Relaxed structures from a DFT study of SiH3SiH2 adsorbed on Si-terminated NbSi2(10-12)

They can include metastable forms and reference structures, such as a clean host or a free molecule. Learned potentials proposed many of the starting structures, and made any amorphous part.

A slab (H5Nb27Si62), relaxed in rev-vdW-DF2 with the first 45 atoms held:
94
Lattice="14.3393 0 0 -4.658 10.7008 0 0 0 25" pbc="T T F"
Si 10.837 1.617 6
Si 6.56 2.243 6.037
Si -0.275 5.184 6
Si 9.787 5.81 6.037
Si 2.952 8.751 6
Si -1.325 9.377 6.037
Si 13.782 0.504 6.487
Si 2.67 4.071 6.487
Si 5.897 7.638 6.487
Nb 8.364 0.541 6.881
Si 4.105 1.081 6.863
Nb 11.592 4.108 6.881
Si 7.332 4.648 6.863
Nb 0.479 7.674 6.881
Si 10.559 8.215 6.863
Nb 0.284 2.986 7.313
Nb 3.511 6.553 7.313
Nb 6.738 10.12 7.313
Nb 1.702 0.082 7.744
Nb 4.929 3.648 7.744
Nb 8.156 7.215 7.744
Si 9.119 3.031 7.763
Si -1.993 6.598 7.763
Si 1.234 10.165 7.763
Si 12.238 1.901 8.138
Si 1.126 5.468 8.138
Si 4.353 9.035 8.138
Si 6.803 2.023 8.588
Si 2.526 2.649 8.626
Si 10.03 5.59 8.588
Si 5.753 6.216 8.626
Si -1.082 9.157 8.588
Si 8.981 9.783 8.626
Si 9.748 0.911 9.076
Si -1.364 4.478 9.076
Si 1.863 8.045 9.076
Nb 4.331 0.947 9.47
Si 0.071 1.487 9.451
Nb 7.558 4.514 9.47
Si 3.298 5.054 9.451
Nb 10.785 8.081 9.47
Si 6.525 8.621 9.451
Nb 10.589 3.393 9.901
Nb -0.523 6.96 9.901
Nb 2.704 10.526 9.901
Nb 12.006 0.486 10.303
Si 5.08 3.425 10.328
Nb 0.886 4.064 10.31
Si 8.319 7.013 10.308
Nb 4.127 7.623 10.313
Si -2.798 10.569 10.32
Si 8.22 2.297 10.713
Si 11.451 5.869 10.731
Si 0.334 9.439 10.71
Si 2.72 2.423 11.221
Si 12.838 3.076 11.171
Si 1.72 6.638 11.181
Si 9.186 9.572 11.242
Si 4.945 10.188 11.178
Si 5.954 5.982 11.283
Si 5.703 1.325 11.718
Si 8.919 4.921 11.724
Si -2.158 8.484 11.679
Nb 0.308 1.381 12.034
Nb 3.52 4.947 12.037
Nb 6.761 8.536 12.016
Si 10.503 1.84 12.155
Si -0.657 5.471 12.212
Si 2.561 9.014 12.211
Nb 3.358 0.208 12.409
Nb 9.826 7.357 12.389
Nb 6.563 3.75 12.465
Nb 7.972 0.834 12.845
Si 1.145 3.792 12.944
Nb 0.076 8.014 12.865
Si 12.292 0.179 12.951
Nb 11.194 4.458 12.953
Si 4.377 7.336 12.959
Si 4.129 2.638 13.204
Si 7.45 6.363 13.242
Si -3.684 9.771 13.204
Si 12.814 2.543 13.542
Si 8.897 3.161 13.523
Si 1.663 6.142 13.579
Si -2.198 6.929 13.592
Si 4.889 9.679 13.582
Si 1.038 10.425 13.61
H 6.111 3.724 14.378
H 11.477 4.872 14.792
Si 7.314 4.734 14.868
Si 9.863 4.6 15.303
H 9.74 5.928 15.996
H 6.719 4.939 16.228
H 10.06 3.558 16.359

A slab (H5Nb27Si62), relaxed in rev-vdW-DF2 with the first 45 atoms held:
94
Lattice="14.3393 0 0 -4.658 10.7008 0 0 0 25" pbc="T T F"
Si 10.837 1.617 6
Si 6.56 2.243 6.037
Si -0.275 5.184 6
Si 9.787 5.81 6.037
Si 2.952 8.751 6
Si -1.325 9.377 6.037
Si 13.782 0.504 6.487
Si 2.67 4.071 6.487
Si 5.897 7.638 6.487
Nb 8.364 0.541 6.881
Si 4.105 1.081 6.863
Nb 11.592 4.108 6.881
Si 7.332 4.648 6.863
Nb 0.479 7.674 6.881
Si 10.559 8.215 6.863
Nb 0.284 2.986 7.313
Nb 3.511 6.553 7.313
Nb 6.738 10.12 7.313
Nb 1.702 0.082 7.744
Nb 4.929 3.648 7.744
Nb 8.156 7.215 7.744
Si 9.119 3.031 7.763
Si -1.993 6.598 7.763
Si 1.234 10.165 7.763
Si 12.238 1.901 8.138
Si 1.126 5.468 8.138
Si 4.353 9.035 8.138
Si 6.803 2.023 8.588
Si 2.526 2.649 8.626
Si 10.03 5.59 8.588
Si 5.753 6.216 8.626
Si -1.082 9.157 8.588
Si 8.981 9.783 8.626
Si 9.748 0.911 9.076
Si -1.364 4.478 9.076
Si 1.863 8.045 9.076
Nb 4.331 0.947 9.47
Si 0.071 1.487 9.451
Nb 7.558 4.514 9.47
Si 3.298 5.054 9.451
Nb 10.785 8.081 9.47
Si 6.525 8.621 9.451
Nb 10.589 3.393 9.901
Nb -0.523 6.96 9.901
Nb 2.704 10.526 9.901
Nb 12.002 0.49 10.308
Si 5.099 3.433 10.345
Nb 0.889 4.066 10.304
Si 8.31 6.994 10.325
Nb 4.123 7.627 10.322
Si -2.808 10.551 10.322
Si 8.215 2.314 10.717
Si 11.441 5.874 10.707
Si 0.334 9.441 10.715
Si 2.709 2.412 11.188
Si 12.84 3.064 11.166
Si 5.955 5.958 11.222
Si 1.722 6.638 11.188
Si 4.956 10.218 11.239
Si 9.181 9.562 11.259
Si 5.675 1.341 11.692
Si 8.932 4.891 11.704
Si -2.184 8.458 11.715
Nb 0.305 1.378 12.034
Nb 3.512 4.941 12.035
Nb 6.761 8.508 12.038
Si 10.475 1.874 12.171
Si -0.65 5.464 12.2
Si 2.629 9.002 12.234
Nb 3.34 0.208 12.412
Nb 9.805 7.333 12.417
Nb 6.586 3.742 12.53
Si 12.284 0.237 12.944
Nb 7.925 0.939 12.899
Si 1.151 3.776 12.939
Nb 11.211 4.457 12.862
Nb 0.075 8 12.868
Si 4.428 7.26 12.962
Si 4.034 2.656 13.193
Si 7.397 6.241 13.183
Si -3.693 9.768 13.22
Si 1.01 10.367 13.506
Si 12.861 2.636 13.568
Si 9.05 3.296 13.584
Si 1.64 6.12 13.583
Si -2.193 6.862 13.605
Si 4.856 9.525 13.627
H 6.247 3.76 14.444
Si 6.821 2.284 14.913
Si 8.925 0.349 15.283
H 5.577 1.793 15.611
H 10.129 1.013 15.872
H 7.657 2.865 16.027
H 3.471 10.399 16.372

A slab (H5Nb27Si62), relaxed in rev-vdW-DF2 with the first 45 atoms held:
94
Lattice="14.3393 0 0 -4.658 10.7008 0 0 0 25" pbc="T T F"
Si 10.837 1.617 6
Si 6.56 2.243 6.037
Si -0.275 5.184 6
Si 9.787 5.81 6.037
Si 2.952 8.751 6
Si -1.325 9.377 6.037
Si 13.782 0.504 6.487
Si 2.67 4.071 6.487
Si 5.897 7.638 6.487
Nb 8.364 0.541 6.881
Si 4.105 1.081 6.863
Nb 11.592 4.108 6.881
Si 7.332 4.648 6.863
Nb 0.479 7.674 6.881
Si 10.559 8.215 6.863
Nb 0.284 2.986 7.313
Nb 3.511 6.553 7.313
Nb 6.738 10.12 7.313
Nb 1.702 0.082 7.744
Nb 4.929 3.648 7.744
Nb 8.156 7.215 7.744
Si 9.119 3.031 7.763
Si -1.993 6.598 7.763
Si 1.234 10.165 7.763
Si 12.238 1.901 8.138
Si 1.126 5.468 8.138
Si 4.353 9.035 8.138
Si 6.803 2.023 8.588
Si 2.526 2.649 8.626
Si 10.03 5.59 8.588
Si 5.753 6.216 8.626
Si -1.082 9.157 8.588
Si 8.981 9.783 8.626
Si 9.748 0.911 9.076
Si -1.364 4.478 9.076
Si 1.863 8.045 9.076
Nb 4.331 0.947 9.47
Si 0.071 1.487 9.451
Nb 7.558 4.514 9.47
Si 3.298 5.054 9.451
Nb 10.785 8.081 9.47
Si 6.525 8.621 9.451
Nb 10.589 3.393 9.901
Nb -0.523 6.96 9.901
Nb 2.704 10.526 9.901
Nb 12.003 0.492 10.306
Nb 0.888 4.066 10.312
Si 8.322 6.994 10.319
Nb 4.12 7.63 10.307
Si -2.807 10.556 10.319
Si 5.088 3.424 10.352
Si 8.22 2.306 10.744
Si 11.444 5.873 10.711
Si 0.334 9.424 10.7
Si 2.713 2.422 11.192
Si 12.838 3.066 11.175
Si 5.942 5.982 11.227
Si 1.716 6.644 11.191
Si 4.944 10.203 11.162
Si 9.18 9.563 11.254
Si 5.741 1.315 11.723
Si 8.921 4.874 11.722
Si -2.18 8.466 11.709
Nb 0.31 1.381 12.035
Nb 3.517 4.956 12.019
Nb 6.753 8.518 12.026
Si 10.475 1.882 12.191
Si -0.651 5.448 12.205
Si 2.559 9.039 12.226
Nb 3.336 0.223 12.41
Nb 9.818 7.334 12.416
Nb 6.55 3.796 12.547
Nb 0.071 7.995 12.843
Si 12.279 0.228 12.939
Nb 8.017 0.871 12.92
Nb 11.187 4.442 12.862
Si 4.351 7.333 12.948
Si 1.177 3.759 12.961
Si 7.457 6.299 13.128
Si 4.112 2.684 13.182
Si -3.684 9.778 13.206
Si 4.965 9.693 13.532
Si 12.813 2.601 13.573
Si 8.984 3.276 13.601
Si 1.616 6.094 13.581
Si -2.193 6.848 13.583
Si 0.929 10.348 13.614
H 6.678 5.142 14.017
H 8.102 1.058 14.904
Si 6.12 3.133 15.199
Si 6.571 0.853 15.346
H 4.876 3.56 15.933
H 7.258 3.666 16.046
H 6.798 0.028 16.573

A slab (H5Nb27Si62), relaxed in rev-vdW-DF2 with the first 45 atoms held:
94
Lattice="14.3393 0 0 -4.658 10.7008 0 0 0 25" pbc="T T F"
Si 10.837 1.617 6
Si 6.56 2.243 6.037
Si -0.275 5.184 6
Si 9.787 5.81 6.037
Si 2.952 8.751 6
Si -1.325 9.377 6.037
Si 13.782 0.504 6.487
Si 2.67 4.071 6.487
Si 5.897 7.638 6.487
Nb 8.364 0.541 6.881
Si 4.105 1.081 6.863
Nb 11.592 4.108 6.881
Si 7.332 4.648 6.863
Nb 0.479 7.674 6.881
Si 10.559 8.215 6.863
Nb 0.284 2.986 7.313
Nb 3.511 6.553 7.313
Nb 6.738 10.12 7.313
Nb 1.702 0.082 7.744
Nb 4.929 3.648 7.744
Nb 8.156 7.215 7.744
Si 9.119 3.031 7.763
Si -1.993 6.598 7.763
Si 1.234 10.165 7.763
Si 12.238 1.901 8.138
Si 1.126 5.468 8.138
Si 4.353 9.035 8.138
Si 6.803 2.023 8.588
Si 2.526 2.649 8.626
Si 10.03 5.59 8.588
Si 5.753 6.216 8.626
Si -1.082 9.157 8.588
Si 8.981 9.783 8.626
Si 9.748 0.911 9.076
Si -1.364 4.478 9.076
Si 1.863 8.045 9.076
Nb 4.331 0.947 9.47
Si 0.071 1.487 9.451
Nb 7.558 4.514 9.47
Si 3.298 5.054 9.451
Nb 10.785 8.081 9.47
Si 6.525 8.621 9.451
Nb 10.589 3.393 9.901
Nb -0.523 6.96 9.901
Nb 2.704 10.526 9.901
Nb 12.007 0.497 10.315
Si 5.073 3.418 10.312
Nb 0.89 4.059 10.313
Si 8.32 7.007 10.342
Nb 4.121 7.635 10.31
Si -2.802 10.563 10.326
Si 8.218 2.297 10.709
Si 0.335 9.442 10.704
Si 11.443 5.872 10.756
Si 12.836 3.066 11.168
Si 5.946 5.995 11.208
Si 1.729 6.632 11.167
Si 4.949 10.201 11.186
Si 2.723 2.429 11.254
Si 9.164 9.533 11.251
Si 8.95 4.88 11.635
Si 5.704 1.329 11.711
Si -2.16 8.459 11.692
Nb 0.296 1.383 12.042
Nb 3.541 4.945 12.034
Nb 6.752 8.517 12.043
Si 10.468 1.895 12.229
Si -0.628 5.45 12.189
Si 2.581 9.032 12.211
Nb 3.361 0.203 12.412
Nb 6.566 3.787 12.381
Nb 9.817 7.309 12.558
Nb 7.96 0.878 12.868
Si 1.166 3.811 12.948
Nb 0.104 8.023 12.854
Si 12.248 0.203 12.96
Nb 11.182 4.48 12.97
Si 4.369 7.352 12.953
Si 4.193 2.639 13.209
Si 7.391 6.218 13.195
Si -3.671 9.82 13.161
Si 12.805 2.567 13.559
Si 8.83 3.279 13.556
Si 1.741 6.194 13.57
Si -2.073 6.893 13.585
Si 4.885 9.709 13.585
Si 1.04 10.431 13.606
H 9.842 7.288 14.51
Si 9.479 5.633 14.596
H 11.054 5.041 14.839
Si 8.842 5.676 16.852
H 7.62 6.526 16.965
H 8.535 4.282 17.285
H 9.925 6.24 17.711

A slab (H5Nb27Si62), relaxed in rev-vdW-DF2 with the first 45 atoms held:
94
Lattice="14.3393 0 0 -4.658 10.7008 0 0 0 25" pbc="T T F"
Si 10.837 1.617 6
Si 6.56 2.243 6.037
Si -0.275 5.184 6
Si 9.787 5.81 6.037
Si 2.952 8.751 6
Si -1.325 9.377 6.037
Si 13.782 0.504 6.487
Si 2.67 4.071 6.487
Si 5.897 7.638 6.487
Nb 8.364 0.541 6.881
Si 4.105 1.081 6.863
Nb 11.592 4.108 6.881
Si 7.332 4.648 6.863
Nb 0.479 7.674 6.881
Si 10.559 8.215 6.863
Nb 0.284 2.986 7.313
Nb 3.511 6.553 7.313
Nb 6.738 10.12 7.313
Nb 1.702 0.082 7.744
Nb 4.929 3.648 7.744
Nb 8.156 7.215 7.744
Si 9.119 3.031 7.763
Si -1.993 6.598 7.763
Si 1.234 10.165 7.763
Si 12.238 1.901 8.138
Si 1.126 5.468 8.138
Si 4.353 9.035 8.138
Si 6.803 2.023 8.588
Si 2.526 2.649 8.626
Si 10.03 5.59 8.588
Si 5.753 6.216 8.626
Si -1.082 9.157 8.588
Si 8.981 9.783 8.626
Si 9.748 0.911 9.076
Si -1.364 4.478 9.076
Si 1.863 8.045 9.076
Nb 4.331 0.947 9.47
Si 0.071 1.487 9.451
Nb 7.558 4.514 9.47
Si 3.298 5.054 9.451
Nb 10.785 8.081 9.47
Si 6.525 8.621 9.451
Nb 10.589 3.393 9.901
Nb -0.523 6.96 9.901
Nb 2.704 10.526 9.901
Nb 12.009 0.483 10.307
Si 5.089 3.422 10.328
Nb 0.889 4.062 10.303
Si 8.312 6.997 10.318
Nb 4.122 7.636 10.328
Si -2.803 10.553 10.32
Si 8.21 2.29 10.738
Si 11.451 5.878 10.704
Si 0.329 9.443 10.71
Si 2.714 2.414 11.199
Si 12.844 3.062 11.171
Si 5.958 5.977 11.21
Si 1.724 6.638 11.186
Si 4.949 10.227 11.18
Si 9.19 9.565 11.253
Si 5.713 1.341 11.734
Si 8.932 4.913 11.706
Si -2.179 8.463 11.712
Nb 0.314 1.379 12.036
Nb 3.521 4.941 12.03
Nb 6.771 8.519 12.023
Si 10.5 1.867 12.209
Si -0.638 5.462 12.208
Si 2.562 9.005 12.186
Nb 3.356 0.207 12.411
Nb 9.813 7.341 12.411
Nb 6.56 3.795 12.486
Nb 11.222 4.467 12.839
Si 12.296 0.222 12.948
Nb 7.982 0.864 12.937
Si 1.168 3.773 12.94
Nb 0.08 8.01 12.862
Si 4.418 7.255 12.977
Si 4.081 2.64 13.193
Si 7.383 6.272 13.178
Si -3.689 9.768 13.222
Si 8.997 3.319 13.549
Si 4.848 9.566 13.511
Si 12.833 2.613 13.567
Si 1.641 6.123 13.578
Si -2.189 6.854 13.596
Si 1.012 10.386 13.558
H 5.977 3.492 14.396
H 8.312 0.679 14.896
Si 7.369 3.724 15.146
Si 7.634 1.568 16
H 7.219 4.845 16.128
H 6.465 0.821 16.555
H 8.762 1.497 16.985

A slab (H5Nb27Si62), relaxed in rev-vdW-DF2 with the first 45 atoms held:
94
Lattice="14.3393 0 0 -4.658 10.7008 0 0 0 25" pbc="T T F"
Si 10.837 1.617 6
Si 6.56 2.243 6.037
Si -0.275 5.184 6
Si 9.787 5.81 6.037
Si 2.952 8.751 6
Si -1.325 9.377 6.037
Si 13.782 0.504 6.487
Si 2.67 4.071 6.487
Si 5.897 7.638 6.487
Nb 8.364 0.541 6.881
Si 4.105 1.081 6.863
Nb 11.592 4.108 6.881
Si 7.332 4.648 6.863
Nb 0.479 7.674 6.881
Si 10.559 8.215 6.863
Nb 0.284 2.986 7.313
Nb 3.511 6.553 7.313
Nb 6.738 10.12 7.313
Nb 1.702 0.082 7.744
Nb 4.929 3.648 7.744
Nb 8.156 7.215 7.744
Si 9.119 3.031 7.763
Si -1.993 6.598 7.763
Si 1.234 10.165 7.763
Si 12.238 1.901 8.138
Si 1.126 5.468 8.138
Si 4.353 9.035 8.138
Si 6.803 2.023 8.588
Si 2.526 2.649 8.626
Si 10.03 5.59 8.588
Si 5.753 6.216 8.626
Si -1.082 9.157 8.588
Si 8.981 9.783 8.626
Si 9.748 0.911 9.076
Si -1.364 4.478 9.076
Si 1.863 8.045 9.076
Nb 4.331 0.947 9.47
Si 0.071 1.487 9.451
Nb 7.558 4.514 9.47
Si 3.298 5.054 9.451
Nb 10.785 8.081 9.47
Si 6.525 8.621 9.451
Nb 10.589 3.393 9.901
Nb -0.523 6.96 9.901
Nb 2.704 10.526 9.901
Nb 12.008 0.488 10.302
Si 5.071 3.421 10.322
Nb 0.885 4.061 10.307
Si 8.329 7.004 10.338
Nb 4.123 7.629 10.305
Si -2.799 10.558 10.329
Si 8.217 2.289 10.713
Si 11.438 5.874 10.745
Si 0.334 9.443 10.704
Si 2.716 2.415 11.222
Si 12.84 3.058 11.152
Si 5.94 5.977 11.232
Si 1.727 6.637 11.168
Si 9.164 9.535 11.246
Si 4.942 10.195 11.175
Si 5.702 1.32 11.718
Si 8.913 4.866 11.697
Si -2.16 8.446 11.703
Nb 0.301 1.38 12.04
Nb 3.52 4.944 12.033
Nb 6.743 8.537 12.027
Si 10.486 1.859 12.177
Si -0.631 5.446 12.189
Si 2.568 9.018 12.208
Nb 3.368 0.198 12.423
Nb 6.561 3.757 12.452
Nb 9.822 7.306 12.531
Si 12.247 0.207 12.945
Nb 7.972 0.856 12.853
Si 1.152 3.801 12.945
Nb 11.195 4.471 12.944
Si 4.376 7.34 12.95
Nb 0.099 8.026 12.852
Si 4.138 2.644 13.208
Si -3.666 9.808 13.152
Si 7.334 6.367 13.259
Si 12.829 2.575 13.541
Si 8.899 3.202 13.636
Si 1.69 6.163 13.567
Si -2.065 6.866 13.6
Si 4.891 9.697 13.579
Si 1.054 10.43 13.618
H 6.022 3.612 14.29
H 9.715 7.418 14.43
Si 9.625 5.698 14.64
Si 7.302 4.646 14.793
H 11.139 4.895 14.792
H 9.667 5.925 16.125
H 6.897 4.624 16.228
